Relaxed structures from a DFT study of Sc in place of Ga paired with a vacancy of N at the 180° domain wall on (21-30) in wurtzite GaN

They can include metastable forms and reference structures, such as a clean host or a free molecule. Learned potentials proposed many of the starting structures, and made any amorphous part.

The defect with the wall at one place (Ga107N107Sc, charge +1), relaxed in r2SCAN+rVV10:
215
Lattice="10.3488 0 0 0 8.4054 0 -0.0001 2.9988 28.1843" pbc="T T T"
N 2.786 0.243 0.392
N 7.96 0.243 0.392
Ga 4.761 0.26 0.398
Ga 9.935 0.26 0.398
N 0.198 2.03 0.743
Ga 2.174 2.012 0.743
N 5.372 2.031 0.744
Ga 7.348 2.013 0.744
N 2.781 5.656 1.442
N 7.955 5.656 1.444
Ga 9.935 5.661 1.449
Ga 4.761 5.661 1.45
Ga 2.152 7.442 1.745
Ga 7.326 7.442 1.747
N 0.213 7.451 1.76
N 5.388 7.451 1.762
Ga 4.737 2.649 2.447
Ga 9.912 2.649 2.445
N 2.796 2.65 2.457
N 7.97 2.65 2.458
N 0.209 4.441 2.802
Ga 2.153 4.446 2.789
N 5.384 4.441 2.805
Ga 7.327 4.446 2.792
N 2.791 8.05 3.49
N 7.965 8.05 3.493
Ga 4.737 8.054 3.492
Ga 9.912 8.054 3.49
N 0.204 1.446 3.838
Ga 2.152 1.442 3.834
N 5.379 1.447 3.841
Ga 7.326 1.443 3.836
N 2.791 5.045 4.533
Ga 4.738 5.046 4.531
N 7.965 5.044 4.539
Ga 9.912 5.046 4.527
N 0.204 6.847 4.875
Ga 2.154 6.847 4.867
N 5.378 6.847 4.878
Ga 7.328 6.847 4.87
N 2.791 2.044 5.573
Ga 4.739 2.044 5.566
N 7.965 2.044 5.578
Ga 9.914 2.043 5.562
N 0.203 3.844 5.913
Ga 2.153 3.845 5.908
N 5.378 3.844 5.922
Ga 7.325 3.844 5.914
N 2.79 7.446 6.611
Ga 4.738 7.447 6.603
N 7.964 7.445 6.617
Ga 9.914 7.446 6.6
Ga 2.151 0.841 6.947
N 0.202 0.841 6.955
N 5.377 0.842 6.962
Ga 7.325 0.841 6.95
Ga 4.737 4.445 7.643
Ga 9.913 4.445 7.631
N 2.79 4.444 7.651
N 7.963 4.443 7.666
N 0.201 6.242 7.992
Ga 2.151 6.244 7.985
N 5.376 6.246 8
Ga 7.323 6.246 7.991
N 2.787 1.441 8.692
Ga 4.734 1.441 8.683
N 7.963 1.439 8.701
Ga 9.914 1.439 8.676
N 0.199 3.243 9.019
Ga 2.149 3.243 9.021
N 5.376 3.242 9.043
Ga 7.319 3.235 9.027
N 2.787 6.843 9.73
Ga 4.734 6.845 9.72
N 7.962 6.841 9.743
Ga 9.913 6.838 9.713
N 0.199 8.634 10.064
Ga 2.149 8.643 10.065
N 5.374 8.646 10.083
Ga 7.318 8.64 10.064
Ga 9.923 3.845 10.734
N 2.784 3.846 10.765
N 7.962 3.833 10.805
Ga 4.725 3.852 10.755
N 0.196 5.644 11.118
Ga 2.148 5.647 11.11
N 5.373 5.643 11.118
Ga 7.316 5.642 11.113
N 2.785 9.241 11.811
Ga 4.726 9.229 11.809
N 7.961 9.245 11.835
Ga 9.923 9.23 11.784
N 0.208 2.622 12.092
Ga 2.151 2.637 12.131
Ga 7.26 2.615 12.119
N 5.349 2.643 12.164
N 2.786 6.247 12.848
Ga 4.727 6.247 12.838
Ga 9.922 6.269 12.842
N 7.962 6.205 12.865
Ga 2.146 8.045 13.196
N 5.373 8.038 13.202
Ga 7.313 8.026 13.203
N 0.195 8.062 13.2
N 2.753 3.25 13.886
Ga 4.692 3.242 13.897
Sc 9.845 3.249 13.893
N 5.36 5.03 14.234
Ga 7.274 5.037 14.26
N 0.219 5.111 14.253
Ga 2.155 5.065 14.251
N 2.793 8.647 14.932
Ga 4.731 8.649 14.941
N 7.968 8.671 14.915
Ga 9.914 8.636 14.959
N 5.354 2.044 15.238
Ga 7.313 2.068 15.202
N 0.181 2.006 15.307
Ga 2.171 2.027 15.263
N 7.96 5.651 15.935
N 2.787 5.668 15.956
Ga 4.756 5.684 15.963
Ga 9.948 5.694 15.978
Ga 2.172 7.438 16.309
Ga 7.343 7.444 16.294
N 0.192 7.455 16.323
N 5.377 7.453 16.294
N 2.249 2.65 17.091
N 7.417 2.648 17.054
Ga 0.28 2.656 17.138
Ga 5.436 2.664 17.097
N 4.834 4.435 17.435
N 10.002 4.431 17.441
Ga 2.856 4.419 17.453
Ga 8.028 4.413 17.453
N 2.248 8.062 18.138
N 7.425 8.054 18.124
Ga 0.271 8.069 18.171
Ga 5.442 8.062 18.153
Ga 8.051 9.841 18.439
N 4.82 9.854 18.447
Ga 2.88 9.845 18.457
N 9.986 9.853 18.473
N 7.405 5.053 19.146
Ga 0.29 5.054 19.16
N 2.231 5.055 19.151
Ga 5.463 5.052 19.154
N 4.818 6.845 19.495
Ga 8.05 6.849 19.497
N 9.991 6.844 19.503
Ga 2.874 6.851 19.5
Ga 0.289 10.458 20.214
N 2.237 10.454 20.185
Ga 5.463 10.458 20.198
N 7.41 10.453 20.169
Ga 2.874 3.847 20.544
N 4.822 3.85 20.53
Ga 8.049 3.845 20.541
N 9.996 3.851 20.536
Ga 0.287 7.45 21.245
N 2.234 7.449 21.228
N 7.408 7.449 21.222
Ga 5.461 7.45 21.238
N 9.994 9.25 21.577
Ga 2.871 9.251 21.579
N 4.822 9.252 21.568
Ga 8.045 9.251 21.572
Ga 0.284 4.449 22.277
N 2.233 4.449 22.266
Ga 5.458 4.447 22.272
N 7.407 4.447 22.262
Ga 2.872 6.249 22.62
N 4.82 6.248 22.611
Ga 8.045 6.249 22.617
N 9.994 6.247 22.616
Ga 0.282 9.85 23.319
N 2.233 9.851 23.307
Ga 5.457 9.851 23.313
N 7.407 9.851 23.301
N 4.82 3.247 23.65
Ga 2.873 3.246 23.653
Ga 8.047 3.246 23.651
N 9.994 3.247 23.652
N 2.232 6.846 24.346
Ga 5.459 6.85 24.349
N 7.406 6.845 24.344
Ga 0.284 6.85 24.352
Ga 2.873 8.644 24.691
N 4.82 8.648 24.692
Ga 8.047 8.644 24.689
N 9.994 8.647 24.696
Ga 0.284 3.846 25.394
Ga 5.458 3.846 25.392
N 2.227 3.851 25.38
N 7.401 3.851 25.379
Ga 2.873 5.643 25.738
N 4.815 5.642 25.728
Ga 8.048 5.644 25.737
N 9.989 5.642 25.73
N 2.223 9.247 26.424
N 7.398 9.247 26.422
Ga 0.284 9.256 26.438
Ga 5.459 9.256 26.436
Ga 2.851 11.037 26.733
N 4.83 11.042 26.742
Ga 8.025 11.037 26.732
N 10.004 11.041 26.742
Ga 0.263 6.28 27.441
N 2.239 6.262 27.442
Ga 5.437 6.28 27.44
N 7.413 6.261 27.442
Ga 2.85 8.032 27.785
N 4.826 8.049 27.792
Ga 8.024 8.033 27.785
N 9.999 8.049 27.792

The defect with the wall at one place (Ga107N107Sc, charge +1), relaxed in r2SCAN+rVV10:
215
Lattice="10.3488 0 0 0 8.4054 0 -0.0001 2.9988 28.1843" pbc="T T T"
N 2.787 0.244 0.392
N 7.96 0.244 0.392
Ga 4.762 0.261 0.399
Ga 9.936 0.261 0.398
N 0.198 2.031 0.742
Ga 2.174 2.014 0.743
N 5.373 2.032 0.743
Ga 7.348 2.014 0.744
N 2.782 5.658 1.442
N 7.956 5.658 1.444
Ga 9.935 5.663 1.45
Ga 4.761 5.662 1.451
Ga 2.153 7.443 1.746
Ga 7.327 7.444 1.747
N 0.214 7.452 1.76
N 5.388 7.452 1.762
Ga 4.738 2.651 2.446
Ga 9.913 2.651 2.445
N 2.797 2.652 2.455
N 7.971 2.652 2.457
N 0.21 4.443 2.802
Ga 2.153 4.448 2.79
N 5.385 4.443 2.805
Ga 7.327 4.448 2.793
N 2.792 8.053 3.49
Ga 4.738 8.056 3.492
N 7.966 8.053 3.492
Ga 9.913 8.056 3.49
N 0.205 1.449 3.837
Ga 2.153 1.445 3.834
N 5.38 1.449 3.841
Ga 7.327 1.446 3.836
N 2.792 5.048 4.532
Ga 4.739 5.049 4.532
N 7.966 5.048 4.538
Ga 9.913 5.049 4.527
N 0.205 6.85 4.875
Ga 2.155 6.85 4.867
N 5.379 6.85 4.878
Ga 7.329 6.851 4.87
N 2.792 2.048 5.572
Ga 4.74 2.048 5.566
N 7.966 2.049 5.577
Ga 9.915 2.047 5.562
N 0.204 3.847 5.913
Ga 2.154 3.848 5.908
N 5.379 3.848 5.922
Ga 7.327 3.849 5.915
N 2.791 7.45 6.61
Ga 4.739 7.451 6.603
N 7.965 7.451 6.615
Ga 9.915 7.45 6.599
Ga 2.152 0.845 6.946
N 0.203 0.845 6.954
N 5.378 0.846 6.961
Ga 7.326 0.846 6.95
Ga 4.739 4.449 7.643
Ga 9.913 4.45 7.631
N 2.791 4.448 7.65
N 7.963 4.449 7.666
N 0.202 6.247 7.992
Ga 2.152 6.248 7.985
N 5.377 6.25 8
Ga 7.323 6.253 7.991
N 2.787 1.446 8.69
Ga 4.735 1.446 8.682
N 7.964 1.447 8.698
Ga 9.914 1.445 8.674
N 0.2 3.248 9.02
Ga 2.15 3.247 9.022
N 5.376 3.246 9.043
Ga 7.32 3.242 9.031
N 2.788 6.847 9.73
Ga 4.735 6.849 9.72
Ga 9.913 6.844 9.712
N 7.962 6.854 9.742
N 0.199 8.64 10.063
Ga 2.15 8.647 10.063
N 5.375 8.652 10.08
Ga 7.318 8.655 10.067
Ga 9.92 3.851 10.733
N 2.787 3.849 10.766
N 7.962 3.842 10.802
Ga 4.729 3.854 10.757
N 0.197 5.649 11.116
Ga 2.149 5.649 11.108
N 5.374 5.648 11.118
Ga 7.318 5.651 11.108
N 2.787 9.244 11.807
Ga 4.729 9.235 11.804
Ga 9.919 9.236 11.78
N 7.959 9.263 11.836
N 0.209 2.628 12.094
Ga 2.155 2.639 12.133
N 5.353 2.645 12.167
Ga 7.276 2.647 12.158
N 2.785 6.249 12.849
Ga 4.729 6.246 12.841
Ga 9.921 6.268 12.842
N 7.961 6.22 12.861
Ga 2.146 8.05 13.19
N 5.373 8.043 13.197
Ga 7.313 8.038 13.194
N 0.194 8.065 13.194
N 2.749 3.239 13.891
Ga 4.693 3.243 13.89
Sc 9.854 3.241 13.894
N 5.353 5.033 14.238
Ga 7.277 5.018 14.225
Ga 2.155 5.06 14.241
N 0.21 5.107 14.253
N 2.79 8.644 14.927
Ga 4.726 8.632 14.933
N 7.968 8.673 14.913
Ga 9.923 8.624 14.952
N 0.222 1.995 15.334
Ga 2.158 2.027 15.304
N 5.357 2.04 15.269
Ga 7.27 2.03 15.297
N 7.97 5.623 15.941
N 2.798 5.645 15.976
Ga 4.732 5.651 15.997
Ga 9.918 5.662 16.008
N 0.184 7.436 16.313
Ga 2.169 7.434 16.294
N 5.37 7.436 16.283
Ga 7.34 7.43 16.275
N 2.786 2.661 16.997
Ga 4.754 2.682 17.005
N 7.969 2.665 16.955
Ga 9.957 2.667 17.029
N 0.196 4.446 17.349
Ga 2.175 4.433 17.347
N 5.378 4.446 17.339
Ga 7.347 4.431 17.34
N 2.239 8.048 18.127
N 7.418 8.036 18.109
Ga 5.439 8.058 18.137
Ga 0.267 8.066 18.155
Ga 2.854 9.814 18.493
N 4.833 9.831 18.473
Ga 8.023 9.804 18.482
N 9.991 9.833 18.497
Ga 0.27 5.061 19.204
N 2.247 5.055 19.177
Ga 5.442 5.058 19.196
N 7.424 5.051 19.166
Ga 2.874 6.841 19.494
N 4.814 6.848 19.491
Ga 8.051 6.837 19.49
N 9.988 6.849 19.5
Ga 0.288 10.454 20.207
N 2.229 10.454 20.192
Ga 5.46 10.451 20.192
N 7.402 10.452 20.178
Ga 2.873 3.845 20.538
N 4.816 3.838 20.535
Ga 8.049 3.843 20.534
N 9.99 3.84 20.541
N 2.235 7.449 21.224
N 7.408 7.449 21.217
Ga 0.288 7.453 21.244
Ga 5.461 7.452 21.238
Ga 2.872 9.246 21.585
Ga 8.046 9.246 21.58
N 4.821 9.251 21.573
N 9.994 9.25 21.58
Ga 0.286 4.446 22.282
N 2.233 4.445 22.266
Ga 5.46 4.444 22.277
N 7.407 4.443 22.261
Ga 2.87 6.246 22.616
N 4.82 6.245 22.608
Ga 8.044 6.246 22.613
N 9.993 6.246 22.612
Ga 0.282 9.849 23.321
N 2.232 9.85 23.309
Ga 5.456 9.849 23.316
N 7.406 9.85 23.304
Ga 2.872 3.245 23.654
N 4.819 3.245 23.652
Ga 8.047 3.245 23.652
N 9.993 3.246 23.654
N 2.232 6.844 24.344
Ga 5.458 6.848 24.348
N 7.406 6.844 24.341
Ga 0.284 6.849 24.35
Ga 2.873 8.642 24.693
N 4.82 8.646 24.694
Ga 8.047 8.642 24.691
N 9.993 8.646 24.697
Ga 0.284 3.846 25.396
Ga 5.458 3.845 25.394
N 2.227 3.851 25.381
N 7.401 3.85 25.379
Ga 2.873 5.643 25.737
N 4.815 5.642 25.727
Ga 8.047 5.643 25.736
N 9.989 5.642 25.729
N 2.223 9.247 26.424
N 7.398 9.246 26.422
Ga 0.284 9.256 26.439
Ga 5.459 9.255 26.437
Ga 2.851 11.036 26.734
N 4.83 11.041 26.743
Ga 8.025 11.037 26.733
N 10.004 11.041 26.743
Ga 0.263 6.28 27.441
N 2.239 6.262 27.441
Ga 5.437 6.28 27.44
N 7.413 6.262 27.441
Ga 2.85 8.033 27.786
N 4.826 8.049 27.793
Ga 8.024 8.033 27.786
N 9.999 8.049 27.793
